Relaxed structures: Fm-3m Pd(111) on Pnma PtSi(011)

12 cells of Pd(111) on 2 of PtSi(011), with [10-1] along [100]; the film is strained by +1.8% and −3.0% in the plane and +0.9% along its normal. The learned potential PET-MAD placed the film on the substrate, for up to three pairs of terminations. DFT then relaxed up to 6 Å on each side of the interface, with the rest of the substrate held and the rest of the film rigid, and the same atoms of each slab alone.

The interface (Pd72Pt32Si32), relaxed in r2SCAN+rVV10:
136
Lattice="5.6106 0 0 0 13.8836 0 0 0 38.4" pbc="T T F"
Si 4.641 3.049 7.208
Si 3.775 6.523 7.213
Si 4.641 9.991 7.208
Si 3.775 13.465 7.213
Pt 2.801 1.65 8.021
Pt 5.607 5.12 8.025
Pt 2.801 8.592 8.021
Pt 5.607 12.062 8.025
Pt 5.565 1.035 8.259
Pt 2.845 4.506 8.255
Pt 5.565 7.977 8.259
Pt 2.845 11.448 8.255
Si 1.015 3.086 8.986
Si 1.785 6.557 8.99
Si 1.015 10.027 8.986
Si 1.785 13.499 8.99
Si 3.838 1.318 10.137
Si 4.578 4.788 10.14
Si 3.838 8.26 10.137
Si 4.578 11.73 10.14
Pt 2.805 3.368 11.007
Pt 5.609 6.839 11.01
Pt 2.805 10.31 11.007
Pt 5.609 13.781 11.01
Pt 0.022 2.785 11.271
Pt 2.782 6.256 11.269
Pt 0.022 9.727 11.271
Pt 2.782 13.198 11.269
Si 1.81 1.371 12.145
Si 0.995 4.842 12.145
Si 1.81 8.313 12.145
Si 0.995 11.784 12.145
Si 3.806 3.125 13.225
Si 4.603 6.583 13.217
Si 3.814 10.064 13.197
Si 4.612 13.552 13.208
Pt 5.585 8.652 14.034
Pt 2.824 12.134 14.017
Pt 5.581 1.716 14.087
Pt 2.832 5.179 14.083
Pt 2.785 1.123 14.315
Pt 0.017 4.598 14.338
Pt 2.786 8.06 14.316
Pt 0.009 11.558 14.325
Si 1.776 10.132 15.128
Si 1.759 3.175 15.216
Si 1.039 6.648 15.232
Si 1.043 13.597 15.231
Si 4.633 8.387 16.318
Si 3.854 11.885 16.289
Si 4.643 1.436 16.388
Si 3.76 4.933 16.405
Pt 0.075 10.478 17.007
Pt 2.809 0.045 17.057
Pt 5.595 3.522 17.136
Pt 2.739 6.995 17.122
Pt 2.858 9.81 17.167
Pt 2.782 2.889 17.31
Pt 5.564 6.414 17.321
Pt 0.048 13.275 17.346
Si 0.998 1.444 18.245
Si 1.69 4.947 18.234
Si 0.981 8.566 18.182
Si 2.053 11.853 18.171
Pd 4.012 7.606 19.698
Pd 3.905 12.223 19.66
Pd 4.056 2.983 19.817
Pd 5.35 9.902 19.762
Pd 2.572 0.659 19.861
Pd 1.248 3.048 19.916
Pd 5.458 5.308 19.9
Pd 2.528 9.91 19.9
Pd 5.313 0.667 19.986
Pd 2.769 5.306 20.136
Pd 1.25 7.535 20.126
Pd 1.036 12.25 20.1
Pd 4.005 10.658 22.132
Pd 1.19 1.364 22.216
Pd 3.974 1.39 22.217
Pd 5.405 3.683 22.19
Pd 2.657 8.326 22.232
Pd 5.395 8.347 22.191
Pd 1.19 10.612 22.242
Pd 2.595 12.941 22.204
Pd 2.622 3.668 22.259
Pd 1.225 5.985 22.322
Pd 4.084 6.045 22.281
Pd 5.34 12.955 22.278
Pd 2.593 2.06 24.498
Pd 5.401 2.061 24.481
Pd 1.201 4.366 24.512
Pd 4.02 4.383 24.494
Pd 2.631 6.701 24.517
Pd 5.434 6.714 24.526
Pd 1.22 9.006 24.485
Pd 4.029 9.024 24.472
Pd 2.615 11.319 24.479
Pd 5.409 11.319 24.491
Pd 1.197 13.628 24.491
Pd 3.985 13.643 24.505
Pd 2.611 0.445 26.751
Pd 5.416 0.445 26.751
Pd 1.208 2.759 26.751
Pd 4.013 2.759 26.751
Pd 2.611 5.073 26.751
Pd 5.416 5.073 26.751
Pd 1.208 7.386 26.751
Pd 4.013 7.386 26.751
Pd 2.611 9.7 26.751
Pd 5.416 9.7 26.751
Pd 1.208 12.014 26.751
Pd 4.013 12.014 26.751
Pd 1.209 1.128 28.989
Pd 4.015 1.128 28.989
Pd 2.612 3.442 28.989
Pd 5.417 3.442 28.989
Pd 1.209 5.755 28.989
Pd 4.015 5.755 28.989
Pd 2.612 8.069 28.989
Pd 5.417 8.069 28.989
Pd 1.209 10.383 28.989
Pd 4.015 10.383 28.989
Pd 2.612 12.697 28.989
Pd 5.417 12.697 28.989
Pd 2.617 1.804 31.257
Pd 5.423 1.804 31.257
Pd 1.215 4.118 31.257
Pd 4.02 4.118 31.257
Pd 2.617 6.432 31.257
Pd 5.423 6.432 31.257
Pd 1.215 8.746 31.257
Pd 4.02 8.746 31.257
Pd 2.617 11.059 31.257
Pd 5.423 11.059 31.257
Pd 1.215 13.373 31.257
Pd 4.02 13.373 31.257

The strained slab of Fm-3m Pd(111) alone (Pd72), relaxed in r2SCAN+rVV10:
72
Lattice="5.6106 0 0 0 13.8836 0 0 0 25.6" pbc="T T F"
Pd 2.604 0.72 7.176
Pd 5.411 0.72 7.174
Pd 1.203 3.035 7.175
Pd 4.01 3.034 7.175
Pd 2.608 5.348 7.173
Pd 5.412 5.349 7.175
Pd 1.206 7.662 7.176
Pd 4.012 7.664 7.175
Pd 2.605 9.975 7.173
Pd 5.408 9.976 7.177
Pd 1.202 12.289 7.171
Pd 4.005 12.29 7.178
Pd 1.2 1.402 9.444
Pd 4.007 1.399 9.443
Pd 2.604 3.714 9.442
Pd 5.409 3.714 9.444
Pd 1.202 6.028 9.443
Pd 4.007 6.029 9.443
Pd 2.606 8.342 9.444
Pd 5.411 8.342 9.445
Pd 1.203 10.655 9.443
Pd 4.007 10.656 9.445
Pd 2.605 12.971 9.446
Pd 5.411 12.968 9.442
Pd 2.606 2.083 11.682
Pd 5.41 2.085 11.683
Pd 1.203 4.398 11.682
Pd 4.007 4.398 11.682
Pd 2.605 6.712 11.683
Pd 5.41 6.711 11.683
Pd 1.203 9.025 11.683
Pd 4.008 9.026 11.683
Pd 2.605 11.34 11.684
Pd 5.411 11.34 11.682
Pd 1.202 13.654 11.683
Pd 4.009 13.654 11.683
Pd 2.607 0.462 13.923
Pd 5.412 0.462 13.923
Pd 1.204 2.776 13.923
Pd 4.01 2.776 13.923
Pd 2.607 5.09 13.923
Pd 5.412 5.09 13.923
Pd 1.204 7.404 13.923
Pd 4.01 7.404 13.923
Pd 2.607 9.717 13.923
Pd 5.412 9.717 13.923
Pd 1.204 12.031 13.923
Pd 4.01 12.031 13.923
Pd 1.206 1.145 16.161
Pd 4.011 1.145 16.161
Pd 2.608 3.459 16.161
Pd 5.414 3.459 16.161
Pd 1.206 5.772 16.161
Pd 4.011 5.772 16.161
Pd 2.608 8.086 16.161
Pd 5.414 8.086 16.161
Pd 1.206 10.4 16.161
Pd 4.011 10.4 16.161
Pd 2.608 12.714 16.161
Pd 5.414 12.714 16.161
Pd 2.614 1.821 18.429
Pd 5.419 1.821 18.429
Pd 1.211 4.135 18.429
Pd 4.017 4.135 18.429
Pd 2.614 6.449 18.429
Pd 5.419 6.449 18.429
Pd 1.211 8.763 18.429
Pd 4.017 8.763 18.429
Pd 2.614 11.076 18.429
Pd 5.419 11.076 18.429
Pd 1.211 13.39 18.429
Pd 4.017 13.39 18.429
